Relaxed point defects in FeCo2B (Pnma)

Each is one defect in a periodic cell, named by the atoms that it adds and removes. Nearby atoms may have rearranged, and its site needn't be the most stable one. Unless it was free, the lattice is the bulk crystal's, which may come from another functional.

One interstitial H atom (B16Co32Fe16H, net moment 88.7 μB), relaxed in r2SCAN with the lattice free:
65
Lattice="-0.0024 0.0052 8.8895 5.2511 6.5363 -4.4424 -0.0028 13.0767 -8.8819" pbc="T T T"
Co 3.558 15.999 -9.596
Fe 5.142 17.97 -9.44
B 2.03 14.709 -9.264
Co 1.67 12.707 -8.215
Co 4.309 12.713 -7.369
Co 4.292 16.698 -7.374
Fe 2.74 14.618 -7.265
B 0.573 11.429 -7.029
B 4.656 14.689 -6.303
Fe 2.511 11.429 -6.128
Co 0.927 9.458 -5.98
Co 0.931 13.405 -5.98
Co 3.552 9.46 -5.139
Co 3.549 13.404 -5.146
Co 3.533 15.983 -5.143
Fe 5.14 11.434 -4.99
Fe 5.123 17.969 -4.998
B 2.025 8.174 -4.8
B 2.018 14.672 -4.769
B 3.196 11.435 -4.095
Fe 0.09 8.168 -3.896
Co 1.673 6.186 -3.76
Co 1.672 10.143 -3.751
Co 1.673 12.725 -3.751
Co 4.305 6.185 -2.924
Co 4.308 10.143 -2.92
Co 4.293 12.73 -2.917
Co 4.302 16.679 -2.927
Fe 2.721 8.165 -2.776
Fe 2.71 14.707 -2.761
B 0.575 4.89 -2.578
B 0.565 11.442 -2.581
B 4.66 8.159 -1.875
B 4.65 14.711 -1.879
Fe 2.515 4.894 -1.695
Fe 2.504 11.436 -1.68
Co 0.923 2.922 -1.53
Co 0.932 6.871 -1.539
Co 0.917 9.458 -1.537
Co 0.92 13.416 -1.533
Co 3.552 6.876 -0.706
Co 3.554 9.459 -0.706
Co 3.553 13.415 -0.697
Fe 5.135 11.433 -0.561
B 2.029 8.166 -0.362
B 3.207 4.929 0.312
B 3.201 11.427 0.343
Fe 0.103 1.632 0.541
Fe 0.086 8.167 0.533
Co 1.693 3.618 0.686
Co 1.676 6.197 0.689
Co 1.673 10.141 0.682
Co 4.294 6.196 1.523
Co 4.299 10.143 1.523
Fe 2.714 8.172 1.671
B 0.569 4.912 1.846
H 2.614 3.262 2.213
B 4.652 8.172 2.573
Fe 2.486 4.983 2.808
Co 0.933 2.903 2.917
Co 0.916 6.888 2.913
Co 3.556 6.894 3.758
B 3.195 4.892 4.807
Fe 0.083 1.631 4.984
Co 1.668 3.602 5.139

One interstitial F atom (B16Co32FFe16, net moment 89.7 μB), relaxed in r2SCAN with the lattice free:
65
Lattice="0.051 0.0301 8.9123 5.3315 6.4658 -4.4044 -10.6899 0.0507 8.8523" pbc="T T T"
Co 4.386 6.116 -2.846
Fe 2.549 4.832 -1.683
B 3.291 4.857 0.305
Fe 0.096 1.638 0.544
Co 1.541 3.652 0.515
Co 1.745 6.127 0.729
Co -1.024 3.609 1.514
Co -1.05 6.157 1.536
Co 4.379 6.111 1.596
B 0.508 4.915 1.861
F 2.681 3.239 2.243
B -0.646 1.602 2.559
Fe -2.808 4.873 2.799
Fe 2.438 5.149 2.942
Co 0.769 2.903 2.973
Co -1.721 0.331 3.757
Co -1.755 2.902 3.763
Fe -0.144 4.886 3.933
B -3.262 1.618 4.114
B -2.099 4.942 4.861
B 3.312 4.863 4.899
Fe -5.214 1.616 5.014
Fe 0.09 1.621 4.974
Co -3.634 3.605 5.139
Co 1.746 3.578 5.129
Co -3.758 6.147 5.057
Co 1.742 6.158 5.147
Co -6.274 3.622 6.013
Co -0.951 3.591 5.98
Co -0.811 6.127 6.028
Fe -2.557 1.607 6.15
B 0.657 4.828 6.321
B -4.747 4.903 6.327
B -0.582 1.627 7.011
B -5.986 1.702 7.017
Fe -2.771 4.923 7.188
Co -4.518 0.403 7.31
Co 0.945 2.907 7.325
Co -4.378 2.938 7.358
Co -7.071 0.371 8.191
Co -1.695 2.925 8.199
Co -7.075 2.952 8.209
Co -1.571 0.383 8.281
Fe -0.115 4.913 8.323
B -8.64 1.666 8.439
Fe -5.419 4.908 8.364
B -3.23 1.588 8.477
B -2.067 4.911 9.224
Fe -5.184 1.643 9.405
Co -3.573 3.628 9.575
Co -3.607 6.199 9.581
Fe -7.767 1.381 10.396
Co -6.098 3.627 10.365
Fe -2.521 1.657 10.539
B -4.683 4.927 10.779
B -5.836 1.615 11.477
Co -9.708 0.418 11.742
Co -4.279 0.372 11.802
Co -4.305 2.921 11.824
Co -7.074 0.403 12.609
Co -6.87 2.877 12.823
Fe -5.425 4.891 12.794
B -8.619 1.673 13.032
Fe -7.877 1.697 15.021
Co -9.714 0.414 16.184

One interstitial O atom (B16Co32Fe16O, net moment 89.5 μB), relaxed in r2SCAN with the lattice free:
65
Lattice="0.0224 -0.0197 8.9185 5.2874 -6.5089 -4.4304 0.0432 13.0344 8.8893" pbc="T T T"
B 4.688 -4.924 -1.855
Co 3.591 -3.61 -0.685
Fe 5.18 -1.628 -0.539
B 3.238 -1.631 0.355
Co 1.701 -0.349 0.703
Co 4.391 -2.897 1.547
Co 4.343 -0.337 1.529
Fe 2.754 1.637 1.68
B 4.777 -4.852 2.635
B 4.702 1.633 2.574
Fe 2.545 -1.656 2.781
Co 0.956 0.318 2.931
Co 0.909 2.878 2.914
Co 3.58 -3.625 3.763
Co 3.598 0.33 3.757
Co 3.614 2.893 3.791
Fe 5.182 -1.64 3.907
Fe 5.224 4.882 3.932
B 2.061 1.612 4.105
B 3.239 -1.659 4.815
B 3.264 4.886 4.871
Fe 0.119 1.609 4.999
Co 1.709 3.591 5.145
Co 1.711 6.18 5.129
Co 1.732 -0.372 5.155
Co 4.326 -2.959 6
Co 4.321 -0.37 5.99
Co 4.387 3.587 6.003
Co 4.407 6.157 6.02
Fe 2.764 1.615 6.133
Fe 2.781 8.116 6.15
B 0.611 4.905 6.315
B 4.695 1.632 7.032
Fe 2.557 -1.653 7.245
Fe 2.562 4.9 7.2
Co 0.935 6.859 7.329
Co 0.956 9.429 7.346
Co 1.001 0.332 7.389
Co 0.996 2.921 7.378
Co 3.59 0.334 8.224
Co 3.607 2.919 8.216
Co 3.631 6.835 8.221
Fe 5.253 4.872 8.388
B 2.079 8.13 8.478
B 2.083 1.62 8.563
B 3.286 4.839 9.178
Fe 0.118 8.133 9.417
Fe 0.139 1.602 9.472
Co 1.617 6.109 9.478
Co 1.741 3.587 9.616
Co 1.728 10.122 9.559
Co 4.509 6.135 10.42
Co 4.363 3.597 10.464
Fe 2.893 8.28 10.46
B 0.545 4.813 10.744
B 0.64 11.383 10.776
O 2.683 6.498 11.134
Fe 2.472 4.716 11.808
Co 0.856 6.861 11.848
Co 1.002 9.399 11.803
Co 3.748 6.887 12.79
B 2.079 8.157 13.09
Fe 0.112 8.124 13.88
Co 1.758 10.076 14.052
B 0.67 11.364 15.236

One interstitial Cl atom (B16ClCo32Fe16, net moment 87.4 μB), relaxed in r2SCAN with the lattice free:
65
Lattice="0.0809 0.0255 -8.9048 -5.3745 -6.4482 -4.3859 -10.7851 0.0537 -8.8095" pbc="T T T"
Co -15.205 -6.094 -19.228
Co -12.609 -6.119 -18.305
Co -12.582 -3.45 -18.301
B -14.12 -4.781 -18.03
B -10.556 -3.093 -17.424
Fe -10.397 -5.02 -17.048
Co -11.904 -2.854 -16.076
B -10.155 -1.729 -16.07
Fe -13.393 -4.811 -16.012
B -11.375 -4.857 -15.13
Co -9.637 -6.095 -14.951
Co -9.704 -3.562 -15.009
Fe -8.177 -1.586 -15.025
Co -15.212 -6.075 -14.817
Co -7.081 -6.071 -14.018
Co -7.034 -3.502 -14.031
Co -12.618 -6.071 -13.913
Co -12.614 -3.582 -13.913
Fe -10.877 -1.697 -13.932
B -8.607 -4.776 -13.733
B -14.144 -4.82 -13.629
Fe -10.642 -4.834 -13.056
B -7.479 -1.584 -12.965
Fe -5.229 -4.838 -12.809
Co -9.029 -2.903 -12.69
Co -9.101 -0.349 -12.628
Co -11.712 -2.861 -11.753
Co -6.285 -2.842 -11.815
Fe -7.874 -4.807 -11.703
Co -6.432 -0.314 -11.708
B -4.742 -1.478 -11.571
Fe -13.609 -4.817 -11.549
B -10.147 -1.63 -11.428
Cl -11.432 -4.857 -10.77
B -5.926 -4.842 -10.784
Fe -8.15 -1.614 -10.588
Fe -2.756 -1.604 -10.628
Co -9.528 -6.125 -10.4
Co -4.417 -3.529 -10.427
Co -9.589 -3.487 -10.329
Co -6.989 -6.119 -9.575
Co -6.979 -3.558 -9.603
Fe -11.042 -1.477 -9.483
Fe -5.482 -1.5 -9.494
B -8.541 -4.845 -9.205
B -2.111 -1.591 -8.561
B -7.429 -1.499 -8.542
Fe -5.244 -4.841 -8.298
Co -3.644 -0.304 -8.284
Co -8.752 -2.894 -8.191
Co -3.699 -2.857 -8.196
Co -9.13 -0.34 -8.193
Co -6.31 -2.851 -7.356
Co -0.921 -0.363 -7.408
Co -6.311 -0.354 -7.35
Fe -7.883 -4.874 -7.189
B -4.753 -1.571 -6.997
B -5.973 -4.843 -6.27
Fe -2.796 -1.61 -6.122
Co -4.452 -3.538 -5.969
Fe -5.531 -1.49 -4.953
B -2.016 -1.721 -4.134
Co -3.699 -2.886 -3.773
Co -3.47 -0.407 -3.838
Co -0.938 -0.39 -2.958

One interstitial He atom (B16Co32Fe16He, net moment 89.1 μB), relaxed in r2SCAN with the lattice free:
65
Lattice="-0.0546 0.0263 -8.8822 5.3106 -6.4806 -4.3894 -10.6324 -0.0354 8.8175" pbc="T T T"
Co 3.552 -6.121 -9.544
B 2.038 -4.839 -9.197
Fe 0.102 -4.852 -8.283
Co 1.682 -2.865 -8.178
Co -0.986 -2.887 -7.37
Co -1.034 -0.341 -7.399
Fe 2.744 -4.842 -7.191
B 0.539 -1.602 -6.986
B -0.626 -4.89 -6.262
Fe -2.808 -1.622 -6.118
Co 0.946 -6.164 -5.959
Co 0.905 -3.575 -5.967
Co 3.58 -6.16 -5.13
Co -1.744 -6.133 -5.056
Co -1.731 -3.562 -5.132
Fe -0.147 -1.627 -4.963
B -3.316 -4.864 -4.873
B 2.052 -4.859 -4.803
Fe -5.305 -4.874 -3.986
B -2.11 -1.705 -4.046
Fe 0.125 -4.875 -3.901
Co -3.779 -2.893 -3.869
Co -3.633 -0.357 -3.786
Co 1.729 -2.882 -3.739
Fe -2.391 -4.545 -2.944
Co -6.319 -2.906 -2.95
Co -0.792 -2.862 -2.892
Co -6.292 -0.341 -2.9
Co -0.981 -0.333 -2.947
Fe 2.765 -4.87 -2.771
B -4.764 -1.639 -2.597
B 0.652 -1.532 -2.61
He -3.079 -6.12 -2.453
B -5.993 -4.834 -1.957
B -0.544 -4.891 -1.867
Fe -2.781 -1.694 -1.74
Fe -8.12 -1.602 -1.693
Co -4.396 -3.608 -1.588
Co -4.598 -6.155 -1.491
Co 1.019 -6.144 -1.501
Co 1.003 -3.595 -1.513
Co -7.067 -3.581 -0.719
Co -1.698 -3.64 -0.709
Co -1.569 -6.15 -0.623
Fe -0.143 -1.655 -0.631
Fe -5.461 -1.634 -0.565
B -3.263 -4.908 -0.361
B -2.064 -1.658 0.293
B -7.428 -1.524 0.394
Co -9.174 -0.434 0.413
Fe -5.233 -4.874 0.496
Co -3.6 -2.936 0.629
Co -3.593 -0.375 0.646
Co -6.284 -2.91 1.487
Co -6.127 -0.367 1.52
Fe -2.524 -4.876 1.667
B -4.688 -1.673 1.835
B -5.941 -4.879 2.517
Co -4.401 -6.142 2.799
Co -4.385 -3.61 2.828
Fe -8.1 -1.715 2.753
Co -7.028 -3.608 3.715
Fe -5.423 -1.624 3.844
B -7.354 -1.621 4.77
Co -8.881 -0.34 5.006
